Relaxed structures from a DFT study of Sc in place of Al at the 180° domain wall on (21-30) in wurtzite AlN

They can include metastable forms and reference structures, such as a clean host or a free molecule. Learned potentials proposed many of the starting structures, and made any amorphous part.

The defect with the wall at one place (Al107N108Sc), relaxed in r2SCAN+rVV10:
216
Lattice="9.8285 0 0 0 8.3758 0 -0.0001 2.9919 28.0527" pbc="T T T"
N 2.592 0.243 0.388
N 7.505 0.245 0.39
Al 4.516 0.255 0.394
Al 9.429 0.255 0.4
N 0.135 2.026 0.734
Al 2.059 2.012 0.735
N 5.048 2.026 0.732
Al 6.972 2.013 0.736
N 2.589 5.636 1.426
Al 4.517 5.639 1.434
N 7.503 5.637 1.427
Al 9.431 5.639 1.436
Al 2.042 7.418 1.744
Al 6.955 7.418 1.746
N 0.148 7.423 1.756
N 5.061 7.424 1.753
N 2.602 2.641 2.442
Al 4.499 2.639 2.438
N 7.517 2.641 2.443
Al 9.414 2.639 2.439
N 0.146 4.428 2.788
Al 2.044 4.433 2.78
N 5.06 4.428 2.787
Al 6.958 4.433 2.781
N 2.599 8.024 3.474
Al 4.5 8.025 3.479
N 7.513 8.024 3.475
Al 9.415 8.025 3.48
N 0.142 1.442 3.821
Al 2.045 1.44 3.821
N 5.057 1.442 3.82
Al 6.959 1.44 3.821
N 2.6 5.029 4.509
Al 4.501 5.029 4.512
N 7.514 5.03 4.509
Al 9.416 5.029 4.513
N 0.143 6.823 4.852
Al 2.046 6.824 4.851
N 5.057 6.823 4.852
Al 6.96 6.824 4.851
N 2.6 2.04 5.546
Al 4.503 2.039 5.546
N 7.514 2.04 5.546
Al 9.417 2.039 5.546
N 0.143 3.834 5.888
Al 2.044 3.834 5.885
N 5.057 3.834 5.889
Al 6.958 3.834 5.886
N 2.6 7.421 6.577
Al 4.502 7.423 6.577
N 7.514 7.422 6.577
Al 9.416 7.424 6.575
N 0.142 0.84 6.923
Al 2.043 0.838 6.919
N 5.056 0.84 6.924
Al 6.958 0.838 6.919
N 2.603 4.435 7.611
Al 4.501 4.43 7.618
N 7.517 4.435 7.611
Al 9.415 4.43 7.617
N 0.146 6.223 7.952
Al 2.043 6.224 7.959
N 5.059 6.223 7.955
Al 6.956 6.225 7.959
N 2.605 1.439 8.645
N 7.519 1.44 8.646
Al 4.499 1.445 8.655
Al 9.413 1.445 8.653
N 0.133 3.226 8.969
Al 2.061 3.224 8.963
N 5.045 3.227 8.972
Al 6.973 3.224 8.963
N 2.592 6.837 9.664
N 7.504 6.84 9.662
Al 4.516 6.851 9.662
Al 9.429 6.852 9.656
N 0.135 8.619 10.009
Al 2.059 8.607 10.005
N 5.048 8.62 10.013
Al 6.972 8.608 10.005
Al 0.235 3.845 10.77
N 2.159 3.833 10.768
Al 5.149 3.845 10.776
N 7.073 3.834 10.768
Al 2.694 5.602 11.114
N 4.617 5.616 11.113
Al 7.606 5.603 11.112
N 9.531 5.616 11.101
Al 0.233 9.229 11.813
N 2.162 9.226 11.809
Al 5.148 9.229 11.818
N 7.075 9.226 11.809
Al 2.709 2.632 12.127
N 4.604 2.639 12.137
Al 7.623 2.632 12.125
N 9.517 2.637 12.128
Al 0.254 6.231 12.799
N 2.151 6.231 12.82
Al 5.164 6.229 12.818
N 7.06 6.232 12.818
Al 2.708 8.023 13.164
N 4.605 8.019 13.172
Al 7.62 8.021 13.162
N 9.519 8.014 13.162
Al 0.248 3.238 13.853
N 2.15 3.237 13.858
Al 5.165 3.24 13.864
N 7.067 3.238 13.858
Al 2.707 5.03 14.201
N 4.607 5.033 14.203
Al 7.621 5.034 14.195
N 9.523 5.038 14.168
Al 0.251 8.61 14.887
N 2.152 8.616 14.895
Al 5.163 8.619 14.899
N 7.064 8.616 14.893
Al 2.706 2.038 15.236
N 4.607 2.038 15.239
Al 7.619 2.033 15.234
N 9.523 2.018 15.215
Al 0.251 5.632 15.885
N 2.157 5.63 15.931
Al 5.16 5.638 15.926
N 7.055 5.642 15.916
Al 2.703 7.427 16.282
N 4.604 7.428 16.283
Al 7.62 7.428 16.278
N 9.527 7.426 16.283
Al 0.252 2.627 16.928
N 2.159 2.64 16.966
Al 5.159 2.63 16.969
N 7.053 2.624 16.962
N 9.478 4.388 17.153
Al 2.729 4.434 17.313
N 4.637 4.435 17.316
Al 7.596 4.42 17.268
N 2.155 8.026 18.014
Al 5.161 8.031 18.007
N 7.058 8.036 18
Al 0.249 8.068 18.009
Al 2.703 9.823 18.36
N 4.603 9.822 18.361
Al 7.621 9.826 18.355
N 9.528 9.859 18.352
Sc 0.144 5.029 19.049
N 2.233 5.029 19.051
Al 5.185 5.031 19.052
N 7.137 5.029 19.051
Al 2.728 6.833 19.401
N 4.638 6.832 19.401
Al 7.597 6.876 19.41
N 9.481 6.993 19.433
Al 0.247 10.383 20.121
N 2.155 10.412 20.096
Al 5.161 10.403 20.093
N 7.058 10.393 20.092
Al 2.728 3.83 20.444
N 4.638 3.832 20.442
Al 7.597 3.801 20.479
N 9.479 3.73 20.571
N 2.159 7.422 21.132
Al 5.159 7.425 21.142
N 7.054 7.425 21.15
Al 0.252 7.447 21.159
Al 2.707 9.219 21.484
N 4.606 9.22 21.483
Al 7.622 9.215 21.49
N 9.524 9.214 21.517
Al 0.251 4.409 22.217
N 2.158 4.425 22.173
Al 5.16 4.431 22.182
N 7.055 4.431 22.19
Al 2.704 6.223 22.518
N 4.604 6.225 22.519
Al 7.62 6.223 22.52
N 9.527 6.217 22.52
Al 0.248 9.82 23.231
N 2.152 9.816 23.214
Al 5.162 9.816 23.213
N 7.065 9.818 23.215
Al 2.709 3.233 23.558
N 4.607 3.234 23.559
Al 7.622 3.235 23.566
N 9.523 3.231 23.597
Al 0.248 6.823 24.249
N 2.15 6.821 24.245
Al 5.164 6.824 24.244
N 7.067 6.822 24.247
Al 2.708 8.614 24.588
N 4.609 8.617 24.592
Al 7.622 8.615 24.59
N 9.523 8.614 24.601
Al 0.253 3.831 25.308
N 2.151 3.836 25.285
Al 5.163 3.831 25.289
N 7.06 3.836 25.288
Al 2.709 5.626 25.631
N 4.606 5.625 25.625
Al 7.622 5.626 25.633
N 9.52 5.625 25.632
Al 0.252 9.221 26.33
N 2.147 9.215 26.315
Al 5.167 9.222 26.324
N 7.061 9.216 26.317
Al 2.693 11 26.636
N 4.619 11.004 26.643
Al 7.605 11.001 26.639
N 9.534 11.002 26.655
N 2.16 6.239 27.336
N 7.073 6.24 27.337
Al 0.236 6.253 27.337
Al 5.149 6.253 27.333
Al 2.693 8.009 27.675
N 4.616 8.021 27.681
Al 7.606 8.009 27.677
N 9.531 8.021 27.686

The defect with the wall at one place (Al107N108Sc), relaxed in r2SCAN+rVV10:
216
Lattice="9.8285 0 0 0 8.3758 0 -0.0001 2.9919 28.0527" pbc="T T T"
N 2.595 0.244 0.37
N 7.509 0.243 0.37
Al 4.519 0.256 0.377
Al 9.433 0.255 0.372
N 0.137 2.026 0.702
Al 2.062 2.014 0.714
N 5.051 2.026 0.715
Al 6.974 2.012 0.716
N 2.593 5.637 1.41
Al 4.52 5.64 1.42
N 7.506 5.636 1.411
Al 9.435 5.639 1.415
N 0.151 7.423 1.73
Al 2.045 7.418 1.727
N 5.064 7.425 1.739
Al 6.959 7.418 1.728
N 2.608 2.642 2.419
Al 4.504 2.64 2.42
N 7.517 2.641 2.422
Al 9.414 2.641 2.401
N 0.149 4.424 2.764
Al 2.048 4.432 2.764
N 5.063 4.429 2.774
Al 6.96 4.433 2.766
N 2.601 8.024 3.46
Al 4.503 8.026 3.466
N 7.518 8.023 3.459
Al 9.42 8.024 3.455
N 0.145 1.449 3.77
Al 2.047 1.445 3.797
N 5.061 1.443 3.804
Al 6.961 1.44 3.803
N 2.604 5.026 4.494
Al 4.505 5.029 4.501
N 7.516 5.027 4.497
Al 9.417 5.02 4.489
N 0.145 6.804 4.816
Al 2.049 6.819 4.835
N 5.061 6.824 4.841
Al 6.962 6.824 4.838
Al 4.508 2.048 5.527
N 7.511 2.04 5.532
Al 9.417 2.042 5.487
N 2.613 2.052 5.518
N 0.141 3.836 5.885
Al 2.048 3.838 5.88
N 5.064 3.839 5.885
Al 6.965 3.837 5.884
Al 9.416 7.413 6.53
N 2.614 7.41 6.564
Al 4.509 7.416 6.571
N 7.509 7.426 6.568
N 0.19 0.798 6.755
Al 2.072 0.83 6.87
N 5.03 0.845 6.918
Al 6.938 0.844 6.914
N 2.61 4.446 7.602
Al 4.507 4.441 7.609
N 7.512 4.436 7.616
Al 9.418 4.478 7.611
Al 2.047 6.237 7.957
N 5.065 6.232 7.963
Al 6.965 6.234 7.962
N 0.14 6.269 7.954
N 2.53 1.439 8.653
Al 4.483 1.441 8.654
N 7.435 1.44 8.653
Sc 9.525 1.439 8.651
N 5.03 3.242 9.002
Al 6.939 3.243 9.002
Al 2.071 3.287 9.012
N 0.187 3.403 9.035
N 2.61 6.803 9.694
Al 4.506 6.813 9.694
N 7.513 6.822 9.698
Al 9.42 6.793 9.723
N 5.03 8.618 10.044
Al 6.939 8.616 10.046
Al 2.07 8.587 10.081
N 0.189 8.516 10.173
Al 4.508 3.835 10.744
N 7.509 3.832 10.734
N 2.614 3.835 10.752
Al 9.416 3.857 10.761
N 0.144 5.624 11.119
Al 2.046 5.625 11.092
N 5.062 5.63 11.085
Al 6.961 5.629 11.086
N 2.613 9.217 11.792
Al 4.508 9.217 11.784
N 7.51 9.211 11.775
Al 9.417 9.195 11.819
N 0.141 2.628 12.122
Al 2.047 2.633 12.123
N 5.064 2.636 12.121
Al 6.964 2.634 12.12
N 2.603 6.228 12.816
Al 4.506 6.226 12.815
N 7.515 6.226 12.816
Al 9.42 6.23 12.833
N 0.145 8.017 13.199
Al 2.046 8.021 13.168
N 5.06 8.02 13.161
Al 6.959 8.019 13.16
N 2.601 3.232 13.849
Al 4.504 3.234 13.846
N 7.517 3.231 13.847
Al 9.42 3.233 13.851
N 0.145 5.024 14.203
Al 2.046 5.025 14.192
N 5.058 5.027 14.194
Al 6.96 5.024 14.19
N 2.608 8.622 14.89
Al 4.505 8.617 14.891
N 7.517 8.622 14.886
Al 9.415 8.617 14.91
N 0.148 2.035 15.234
Al 2.045 2.036 15.235
N 5.062 2.035 15.227
Al 6.958 2.036 15.233
N 2.607 5.627 15.919
Al 4.501 5.632 15.926
N 7.521 5.625 15.917
Al 9.416 5.631 15.932
Al 2.062 7.412 16.241
N 5.049 7.414 16.245
Al 6.975 7.41 16.238
N 0.134 7.412 16.257
N 7.508 2.649 16.938
N 2.594 2.65 16.939
Al 4.519 2.663 16.935
Al 9.432 2.664 16.939
N 0.137 4.431 17.288
Al 2.061 4.42 17.279
N 5.052 4.431 17.283
Al 6.975 4.419 17.278
N 2.163 8.023 18.045
Al 5.152 8.033 18.048
N 7.076 8.021 18.042
Al 0.239 8.033 18.054
Al 2.696 9.791 18.391
N 4.621 9.804 18.387
Al 7.609 9.79 18.39
N 9.533 9.803 18.389
Al 0.237 5.041 19.091
N 2.165 5.039 19.081
Al 5.151 5.041 19.089
N 7.079 5.038 19.08
Al 2.713 6.82 19.4
N 4.607 6.826 19.408
Al 7.626 6.82 19.399
N 9.52 6.826 19.41
Al 0.254 10.417 20.093
N 2.151 10.419 20.097
Al 5.169 10.417 20.092
N 7.066 10.418 20.097
Al 2.71 3.835 20.435
N 4.608 3.83 20.441
Al 7.624 3.835 20.435
N 9.522 3.83 20.442
Al 0.253 7.428 21.134
N 2.155 7.426 21.129
Al 5.168 7.428 21.133
N 7.069 7.426 21.129
Al 2.709 9.218 21.476
N 4.611 9.22 21.475
Al 7.623 9.218 21.476
N 9.526 9.22 21.475
Al 0.253 4.431 22.167
N 2.154 4.432 22.164
Al 5.167 4.431 22.167
N 7.068 4.432 22.163
Al 2.708 6.226 22.506
N 4.611 6.226 22.507
Al 7.622 6.226 22.506
N 9.525 6.225 22.507
Al 0.251 9.817 23.201
N 2.154 9.818 23.201
Al 5.165 9.817 23.201
N 7.068 9.818 23.2
Al 2.71 3.236 23.54
N 4.611 3.236 23.544
Al 7.624 3.236 23.54
N 9.525 3.236 23.543
Al 0.252 6.826 24.23
N 2.154 6.824 24.232
Al 5.166 6.826 24.231
N 7.068 6.823 24.232
Al 2.711 8.616 24.574
N 4.612 8.618 24.579
Al 7.625 8.616 24.574
N 9.526 8.618 24.578
Al 0.253 3.833 25.271
N 2.151 3.837 25.266
Al 5.167 3.832 25.272
N 7.065 3.837 25.265
Al 2.712 5.627 25.613
N 4.609 5.625 25.61
Al 7.625 5.626 25.614
N 9.522 5.625 25.607
Al 0.255 9.223 26.308
N 2.149 9.218 26.3
Al 5.169 9.223 26.309
N 7.063 9.216 26.3
Al 2.694 11.002 26.618
N 4.622 11.005 26.627
Al 7.607 11.002 26.617
N 9.535 11.004 26.624
N 2.164 6.242 27.317
N 7.076 6.239 27.319
Al 0.24 6.254 27.311
Al 5.152 6.253 27.316
Al 2.696 8.011 27.66
N 4.62 8.022 27.667
Al 7.609 8.009 27.659
N 9.533 8.021 27.664

The defect with the wall at one place (Al107N108Sc), relaxed in r2SCAN+rVV10:
216
Lattice="9.8285 0 0 0 8.3758 0 -0.0001 2.9919 28.0527" pbc="T T T"
N 2.593 0.244 0.377
N 7.507 0.244 0.378
Al 4.517 0.256 0.383
Al 9.431 0.256 0.383
N 0.136 2.025 0.722
Al 2.06 2.012 0.725
N 5.05 2.025 0.723
Al 6.974 2.012 0.726
N 2.591 5.636 1.415
Al 4.519 5.639 1.424
N 7.504 5.636 1.416
Al 9.432 5.639 1.423
N 0.149 7.424 1.742
Al 2.043 7.418 1.734
N 5.063 7.424 1.743
Al 6.957 7.418 1.734
N 2.604 2.64 2.432
Al 4.501 2.639 2.428
N 7.518 2.64 2.433
Al 9.415 2.639 2.427
N 0.148 4.428 2.773
Al 2.046 4.433 2.769
N 5.062 4.428 2.776
Al 6.959 4.433 2.77
N 2.601 8.023 3.463
Al 4.502 8.025 3.469
N 7.515 8.023 3.464
Al 9.417 8.025 3.468
N 0.145 1.441 3.808
Al 2.047 1.44 3.81
N 5.059 1.442 3.81
Al 6.961 1.44 3.812
N 2.603 5.03 4.497
Al 4.503 5.029 4.501
N 7.516 5.03 4.498
Al 9.417 5.03 4.497
N 0.145 6.823 4.841
Al 2.048 6.824 4.841
N 5.059 6.823 4.843
Al 6.962 6.824 4.843
N 2.602 2.039 5.535
Al 4.506 2.038 5.537
N 7.516 2.039 5.537
Al 9.42 2.038 5.534
N 0.145 3.833 5.868
Al 2.047 3.834 5.872
N 5.06 3.833 5.877
Al 6.96 3.834 5.873
N 2.602 7.42 6.568
Al 4.504 7.423 6.569
N 7.516 7.421 6.57
Al 9.418 7.423 6.566
N 0.143 0.839 6.911
Al 2.044 0.837 6.908
N 5.061 0.839 6.915
Al 6.962 0.839 6.913
N 2.609 4.436 7.595
Al 4.504 4.431 7.605
N 7.518 4.434 7.599
Al 9.417 4.429 7.592
N 0.147 6.217 7.941
Al 2.044 6.222 7.949
N 5.062 6.222 7.949
Al 6.959 6.223 7.952
N 2.609 1.436 8.633
Al 4.501 1.443 8.644
N 7.52 1.441 8.645
Al 9.418 1.445 8.644
N 0.148 3.231 8.931
Al 2.073 3.224 8.946
N 5.041 3.228 8.963
Al 6.969 3.228 8.953
Al 9.432 6.843 9.648
N 2.593 6.83 9.657
Al 4.514 6.846 9.657
N 7.507 6.837 9.659
N 0.151 8.6 9.981
Al 2.072 8.602 9.991
N 5.042 8.617 10.005
Al 6.966 8.604 10
Al 0.236 3.85 10.722
N 2.166 3.832 10.759
Al 5.143 3.854 10.766
N 7.056 3.851 10.754
Al 2.688 5.605 11.118
N 4.611 5.621 11.119
Al 7.606 5.609 11.118
N 9.535 5.619 11.118
Al 0.236 9.217 11.772
N 2.17 9.226 11.8
Al 5.139 9.221 11.816
N 7.056 9.213 11.807
N 9.47 2.593 11.965
Al 2.73 2.633 12.122
N 4.629 2.642 12.137
Al 7.598 2.621 12.078
N 2.151 6.234 12.832
Al 5.162 6.238 12.822
N 7.054 6.245 12.821
Al 0.25 6.275 12.823
Al 2.702 8.03 13.174
N 4.598 8.023 13.182
Al 7.62 8.034 13.172
N 9.523 8.062 13.172
Sc 0.141 3.237 13.866
N 2.229 3.236 13.867
Al 5.185 3.239 13.873
N 7.137 3.236 13.868
Al 2.727 5.038 14.219
N 4.636 5.039 14.219
Al 7.596 5.082 14.23
N 9.48 5.201 14.251
Al 0.247 8.589 14.942
N 2.154 8.617 14.913
Al 5.161 8.608 14.914
N 7.057 8.598 14.912
Al 2.725 2.036 15.26
N 4.636 2.037 15.26
Al 7.596 2.008 15.296
N 9.479 1.937 15.388
N 2.158 5.628 15.95
Al 5.158 5.631 15.961
N 7.053 5.631 15.969
Al 0.252 5.653 15.977
Al 2.706 7.425 16.302
N 4.605 7.425 16.302
Al 7.621 7.421 16.309
N 9.522 7.42 16.335
Al 0.25 2.615 17.034
N 2.157 2.631 16.991
Al 5.159 2.637 17
N 7.054 2.637 17.009
Al 2.703 4.43 17.336
N 4.604 4.431 17.337
Al 7.619 4.429 17.339
N 9.526 4.424 17.338
Al 0.248 8.026 18.047
N 2.151 8.021 18.031
Al 5.162 8.022 18.029
N 7.064 8.024 18.032
Al 2.707 9.814 18.378
N 4.607 9.815 18.377
Al 7.62 9.816 18.387
N 9.522 9.812 18.415
Al 0.247 5.028 19.068
N 2.15 5.029 19.063
Al 5.163 5.029 19.063
N 7.066 5.03 19.065
Al 2.705 6.823 19.41
N 4.608 6.824 19.409
Al 7.619 6.824 19.412
N 9.522 6.821 19.418
Al 0.251 10.414 20.122
N 2.153 10.415 20.105
Al 5.161 10.414 20.103
N 7.062 10.415 20.108
Al 2.706 3.834 20.445
N 4.608 3.834 20.444
Al 7.619 3.833 20.447
N 9.522 3.834 20.45
Al 0.248 7.422 21.141
N 2.151 7.423 21.136
Al 5.163 7.423 21.135
N 7.065 7.423 21.137
Al 2.707 9.216 21.483
N 4.608 9.216 21.482
Al 7.62 9.217 21.485
N 9.522 9.215 21.493
Al 0.249 4.433 22.174
N 2.151 4.432 22.17
Al 5.163 4.431 22.17
N 7.065 4.433 22.171
Al 2.706 6.226 22.515
N 4.609 6.225 22.514
Al 7.62 6.226 22.516
N 9.522 6.225 22.519
Al 0.249 9.815 23.214
N 2.152 9.816 23.209
Al 5.162 9.816 23.208
N 7.065 9.817 23.21
Al 2.708 3.235 23.547
N 4.609 3.235 23.549
Al 7.621 3.235 23.548
N 9.523 3.235 23.552
Al 0.25 6.825 24.241
N 2.152 6.823 24.24
Al 5.164 6.825 24.239
N 7.066 6.823 24.241
Al 2.709 8.615 24.582
N 4.609 8.617 24.586
Al 7.622 8.615 24.583
N 9.523 8.617 24.59
Al 0.251 3.832 25.28
N 2.149 3.837 25.273
Al 5.165 3.832 25.278
N 7.063 3.837 25.273
Al 2.71 5.625 25.622
N 4.606 5.624 25.617
Al 7.623 5.626 25.623
N 9.521 5.624 25.619
Al 0.253 9.223 26.318
N 2.147 9.217 26.308
Al 5.167 9.223 26.316
N 7.061 9.217 26.308
Al 2.692 11.002 26.625
N 4.62 11.005 26.633
Al 7.606 11.002 26.626
N 9.534 11.005 26.634
N 2.161 6.239 27.327
N 7.075 6.239 27.328
Al 0.237 6.252 27.325
Al 5.151 6.252 27.324
Al 2.694 8.009 27.666
N 4.618 8.021 27.672
Al 7.607 8.009 27.667
N 9.531 8.021 27.673

The defect with the wall at one place (Al107N108Sc), relaxed in r2SCAN+rVV10:
216
Lattice="9.8285 0 0 0 8.3758 0 -0.0001 2.9919 28.0527" pbc="T T T"
N 2.592 0.244 0.377
N 7.506 0.244 0.377
Al 4.516 0.256 0.383
Al 9.43 0.256 0.384
N 0.135 2.026 0.722
Al 2.059 2.013 0.725
N 5.048 2.026 0.722
Al 6.973 2.013 0.725
N 2.589 5.636 1.416
Al 4.517 5.639 1.424
N 7.503 5.636 1.415
Al 9.431 5.639 1.423
N 0.148 7.424 1.742
Al 2.042 7.418 1.734
N 5.062 7.424 1.743
Al 6.956 7.418 1.734
N 2.603 2.641 2.432
Al 4.499 2.639 2.427
N 7.517 2.641 2.432
Al 9.414 2.639 2.426
N 0.146 4.429 2.774
Al 2.044 4.433 2.77
N 5.06 4.429 2.776
Al 6.958 4.434 2.769
N 2.599 8.023 3.464
Al 4.5 8.025 3.469
N 7.513 8.024 3.464
Al 9.415 8.025 3.468
N 0.143 1.441 3.807
Al 2.045 1.44 3.81
N 5.057 1.442 3.809
Al 6.959 1.44 3.81
N 2.6 5.03 4.499
Al 4.501 5.03 4.501
N 7.514 5.031 4.497
Al 9.415 5.03 4.497
N 0.142 6.824 4.842
Al 2.046 6.825 4.843
N 5.056 6.824 4.844
Al 6.96 6.825 4.842
N 2.6 2.039 5.533
Al 4.502 2.038 5.534
N 7.514 2.04 5.534
Al 9.416 2.038 5.532
N 0.144 3.832 5.868
Al 2.046 3.832 5.876
N 5.056 3.832 5.877
Al 6.958 3.834 5.873
N 2.599 7.423 6.571
Al 4.503 7.423 6.572
N 7.514 7.424 6.569
Al 9.417 7.423 6.569
N 0.141 0.842 6.91
Al 2.042 0.842 6.91
N 5.058 0.842 6.914
Al 6.96 0.843 6.912
N 2.6 4.429 7.602
Al 4.5 4.433 7.6
N 7.513 4.432 7.596
Al 9.416 4.432 7.585
N 0.141 6.22 7.944
Al 2.042 6.219 7.945
Al 6.958 6.223 7.944
N 5.057 6.224 7.951
N 2.603 1.443 8.634
Al 4.499 1.44 8.641
N 7.518 1.445 8.641
Al 9.419 1.437 8.642
N 0.147 3.237 8.955
Al 2.046 3.233 8.988
N 5.056 3.232 8.977
Al 6.949 3.237 8.974
N 2.604 6.813 9.674
Al 4.495 6.827 9.681
N 7.519 6.827 9.67
Al 9.416 6.823 9.675
N 0.149 8.592 9.978
Al 2.074 8.601 9.985
N 5.037 8.612 10
Al 6.967 8.608 9.991
Al 9.404 3.867 10.641
N 2.604 3.839 10.698
Al 4.531 3.864 10.69
N 7.477 3.867 10.676
N 0.133 5.626 11.049
Al 2.061 5.608 11.043
N 5.041 5.638 11.048
Al 6.963 5.632 11.036
Al 0.243 9.214 11.768
N 2.173 9.216 11.797
Al 5.144 9.221 11.809
N 7.057 9.205 11.8
N 9.489 2.575 11.989
N 4.656 2.631 12.149
Al 7.581 2.603 12.104
Al 2.726 2.607 12.151
N 2.167 6.234 12.849
N 7.066 6.251 12.84
Al 5.145 6.247 12.855
Al 0.237 6.282 12.853
Al 2.707 8.021 13.172
N 4.598 8.029 13.183
Al 7.625 8.028 13.168
N 9.524 8.063 13.173
Sc 0.15 3.237 13.861
N 2.234 3.234 13.87
Al 5.191 3.238 13.868
N 7.135 3.239 13.87
Al 2.73 5.037 14.214
N 4.635 5.034 14.222
Al 7.599 5.084 14.224
N 9.479 5.197 14.255
Al 0.251 8.592 14.943
N 2.157 8.617 14.912
Al 5.165 8.613 14.915
N 7.06 8.601 14.91
Al 2.73 2.033 15.264
N 4.639 2.039 15.261
Al 7.6 2.008 15.298
N 9.482 1.939 15.387
N 2.16 5.625 15.95
Al 5.161 5.63 15.963
N 7.055 5.63 15.968
Al 0.255 5.651 15.979
Al 2.707 7.423 16.3
N 4.607 7.425 16.3
Al 7.622 7.421 16.306
N 9.525 7.42 16.334
Al 0.252 2.615 17.034
N 2.159 2.631 16.992
Al 5.162 2.638 17
N 7.057 2.637 17.009
Al 2.705 4.429 17.336
N 4.605 4.431 17.338
Al 7.621 4.43 17.339
N 9.527 4.424 17.339
Al 0.25 8.025 18.047
N 2.153 8.021 18.03
Al 5.164 8.022 18.029
N 7.066 8.023 18.031
Al 2.709 9.813 18.379
N 4.608 9.814 18.377
Al 7.622 9.815 18.386
N 9.524 9.811 18.415
Al 0.248 5.028 19.069
N 2.151 5.029 19.063
Al 5.164 5.029 19.064
N 7.067 5.03 19.065
Al 2.707 6.823 19.409
N 4.61 6.824 19.408
Al 7.621 6.824 19.411
N 9.523 6.821 19.418
Al 0.252 10.414 20.122
N 2.155 10.415 20.105
Al 5.163 10.414 20.103
N 7.064 10.415 20.108
Al 2.707 3.834 20.445
N 4.609 3.833 20.444
Al 7.621 3.833 20.447
N 9.523 3.833 20.451
Al 0.249 7.422 21.141
N 2.152 7.423 21.136
Al 5.164 7.423 21.135
N 7.066 7.423 21.137
Al 2.708 9.216 21.483
N 4.609 9.216 21.482
Al 7.62 9.217 21.485
N 9.523 9.215 21.493
Al 0.249 4.432 22.174
N 2.152 4.432 22.17
Al 5.163 4.431 22.17
N 7.066 4.432 22.171
Al 2.707 6.226 22.515
N 4.609 6.225 22.514
Al 7.621 6.226 22.516
N 9.523 6.225 22.518
Al 0.249 9.815 23.214
N 2.152 9.816 23.209
Al 5.163 9.816 23.209
N 7.066 9.817 23.209
Al 2.708 3.235 23.547
N 4.609 3.235 23.549
Al 7.622 3.235 23.548
N 9.523 3.235 23.552
Al 0.25 6.825 24.241
N 2.152 6.823 24.24
Al 5.164 6.825 24.238
N 7.066 6.823 24.241
Al 2.709 8.615 24.582
N 4.609 8.617 24.587
Al 7.622 8.615 24.583
N 9.523 8.617 24.59
Al 0.251 3.832 25.28
N 2.149 3.837 25.273
Al 5.165 3.832 25.278
N 7.063 3.837 25.273
Al 2.709 5.626 25.622
N 4.606 5.624 25.617
Al 7.623 5.626 25.622
N 9.52 5.624 25.619
Al 0.253 9.223 26.318
N 2.147 9.217 26.308
Al 5.167 9.223 26.316
N 7.061 9.217 26.308
Al 2.692 11.002 26.625
N 4.619 11.005 26.633
Al 7.606 11.002 26.625
N 9.534 11.005 26.634
N 2.16 6.239 27.327
N 7.074 6.239 27.327
Al 0.236 6.253 27.324
Al 5.15 6.253 27.324
Al 2.693 8.009 27.667
N 4.617 8.021 27.673
Al 7.607 8.009 27.666
N 9.531 8.021 27.673
